Relaxed surfaces of Fe3Pd (P4/mmm)

Miller indices refer to the conventional cell with roughly a = 2.9 Å, c = 12.2 Å. A slab's termination, or an adsorbate's site, needn't be the most stable one. Unless it was free, the lattice is the bulk crystal's, which may come from another functional.

A (001) slab (6 Fe and 2 Pd atoms, net moment 17.3 μB), relaxed in RPBE with the first 4 atoms held:
8
Lattice="2.8335 0 0 0 2.8335 0 0 0 25.7528" pbc="T T F"
Fe 0 0 5.952
Fe 1.417 1.417 7.387
Fe 0 0 8.892
Fe 1.417 1.417 10.365
Fe 0 0 11.867
Pd 1.417 1.417 13.637
Fe 0 0 15.505
Pd 1.417 1.417 17.231

A (001) slab with H added as an adsorbate (30 Fe, 1 H and 10 Pd atoms, net moment 86.1 μB), relaxed in RPBE with the first 20 atoms held:
41
Lattice="2.8335 5.6669 0 -5.6669 2.8335 0 0 0 25.7528" pbc="T T F"
Pd -1.417 1.417 6.017
Pd -4.25 4.25 6.017
Pd -1.417 4.25 6.017
Pd 1.417 4.25 6.017
Pd -1.417 7.084 6.017
Fe 0 0 7.74
Fe -2.833 2.833 7.74
Fe 0 2.833 7.74
Fe -2.833 5.667 7.74
Fe 0 5.667 7.74
Pd -1.417 1.417 9.605
Pd -4.25 4.25 9.605
Pd -1.417 4.25 9.605
Pd 1.417 4.25 9.605
Pd -1.417 7.084 9.605
Fe 0 0 11.383
Fe -2.833 2.833 11.383
Fe 0 2.833 11.383
Fe -2.833 5.667 11.383
Fe 0 5.667 11.383
Fe -1.417 1.419 12.884
Fe -1.416 4.248 12.884
Fe -4.25 4.25 12.88
Fe 1.419 4.25 12.884
Fe -1.419 7.083 12.884
Fe -5.66 2.841 14.363
Fe -2.841 2.841 14.363
Fe 0.007 2.826 14.363
Fe -2.841 5.66 14.363
Fe 0 5.667 14.355
Fe -1.429 1.42 15.86
Fe -1.405 4.247 15.86
Fe -4.25 4.25 15.911
Fe 1.42 4.262 15.86
Fe -1.42 7.072 15.86
Fe -2.799 2.774 17.302
Fe -0.034 2.892 17.302
Fe 2.774 5.633 17.302
Fe -2.774 5.701 17.302
Fe 0 5.667 17.345
H -4.25 4.25 17.657

A (001) slab with H added as an adsorbate (30 Fe, 1 H and 10 Pd atoms, net moment 85.9 μB), relaxed in RPBE with the first 20 atoms held:
41
Lattice="2.8335 5.6669 0 -5.6669 2.8335 0 0 0 25.7528" pbc="T T F"
Pd -1.417 1.417 6.017
Pd -4.25 4.25 6.017
Pd -1.417 4.25 6.017
Pd 1.417 4.25 6.017
Pd -1.417 7.084 6.017
Fe 0 0 7.74
Fe -2.833 2.833 7.74
Fe 0 2.833 7.74
Fe -2.833 5.667 7.74
Fe 0 5.667 7.74
Pd -1.417 1.417 9.605
Pd -4.25 4.25 9.605
Pd -1.417 4.25 9.605
Pd 1.417 4.25 9.605
Pd -1.417 7.084 9.605
Fe 0 0 11.383
Fe -2.833 2.833 11.383
Fe 0 2.833 11.383
Fe -2.833 5.667 11.383
Fe 0 5.667 11.383
Fe -1.417 1.415 12.886
Fe -1.416 4.248 12.883
Fe -4.25 4.252 12.886
Fe 1.417 4.25 12.887
Fe -1.418 7.086 12.883
Fe -2.833 2.833 14.355
Fe 0 2.836 14.366
Fe -2.826 5.674 14.362
Fe -0.007 5.66 14.362
Fe -2.833 8.498 14.366
Fe -1.435 1.411 15.847
Fe -4.232 4.256 15.847
Fe -1.417 4.242 15.872
Fe 1.417 4.25 15.869
Fe -1.416 7.092 15.872
Fe -2.833 2.833 17.287
Fe 0.007 5.597 17.292
Fe -2.84 5.737 17.292
Fe -0.012 0.121 17.369
Fe 0.012 2.712 17.369
H 0 1.417 18.502

A (001) slab with N added as an adsorbate (30 Fe, 1 N and 10 Pd atoms, net moment 85 μB), relaxed in RPBE with the first 20 atoms held:
41
Lattice="2.8335 5.6669 0 -5.6669 2.8335 0 0 0 25.7528" pbc="T T F"
Pd -1.417 1.417 6.017
Pd -4.25 4.25 6.017
Pd -1.417 4.25 6.017
Pd 1.417 4.25 6.017
Pd -1.417 7.084 6.017
Fe 0 0 7.74
Fe -2.833 2.833 7.74
Fe 0 2.833 7.74
Fe -2.833 5.667 7.74
Fe 0 5.667 7.74
Pd -1.417 1.417 9.605
Pd -4.25 4.25 9.605
Pd -1.417 4.25 9.605
Pd 1.417 4.25 9.605
Pd -1.417 7.084 9.605
Fe 0 0 11.383
Fe -2.833 2.833 11.383
Fe 0 2.833 11.383
Fe -2.833 5.667 11.383
Fe 0 5.667 11.383
Fe -1.417 1.417 12.879
Fe -1.418 4.25 12.881
Fe -4.25 4.252 12.881
Fe 1.418 4.251 12.881
Fe -1.416 7.082 12.881
Fe -2.842 2.844 14.357
Fe 0.01 2.842 14.357
Fe -2.833 5.667 14.369
Fe -0.01 5.658 14.357
Fe -2.825 8.49 14.357
Fe -1.417 1.417 15.736
Fe -4.238 4.249 15.881
Fe 1.415 4.238 15.881
Fe -1.415 4.263 15.881
Fe -1.429 7.085 15.881
Fe -0.042 0.087 17.327
Fe -2.792 2.747 17.327
Fe -0.087 2.792 17.327
Fe -2.834 5.667 17.309
Fe 0.087 5.709 17.327
N -1.417 1.417 17.742

A (001) slab (30 Fe and 10 Pd atoms, net moment 86.5 μB), relaxed in RPBE with the first 20 atoms held:
40
Lattice="2.8335 5.6669 0 -5.6669 2.8335 0 0 0 25.7528" pbc="T T F"
Pd -1.417 1.417 6.017
Pd -4.25 4.25 6.017
Pd -1.417 4.25 6.017
Pd 1.417 4.25 6.017
Pd -1.417 7.084 6.017
Fe 0 0 7.74
Fe -2.833 2.833 7.74
Fe 0 2.833 7.74
Fe -2.833 5.667 7.74
Fe 0 5.667 7.74
Pd -1.417 1.417 9.605
Pd -4.25 4.25 9.605
Pd -1.417 4.25 9.605
Pd 1.417 4.25 9.605
Pd -1.417 7.084 9.605
Fe 0 0 11.383
Fe -2.833 2.833 11.383
Fe 0 2.833 11.383
Fe -2.833 5.667 11.383
Fe 0 5.667 11.383
Fe -1.417 1.417 12.882
Fe 1.417 4.25 12.883
Fe -4.25 4.25 12.883
Fe -1.417 4.251 12.883
Fe -1.417 7.084 12.883
Fe 0 0 14.36
Fe -2.834 2.833 14.36
Fe 0 2.834 14.36
Fe -2.833 5.667 14.36
Fe 0 5.667 14.36
Fe -1.417 1.417 15.864
Fe -4.25 4.251 15.868
Fe -1.417 4.25 15.868
Fe 1.417 4.25 15.868
Fe -1.417 7.083 15.868
Fe 0.001 0.006 17.303
Fe -2.834 2.828 17.303
Fe -0.006 2.834 17.303
Fe -2.833 5.667 17.302
Fe 0.006 5.666 17.303
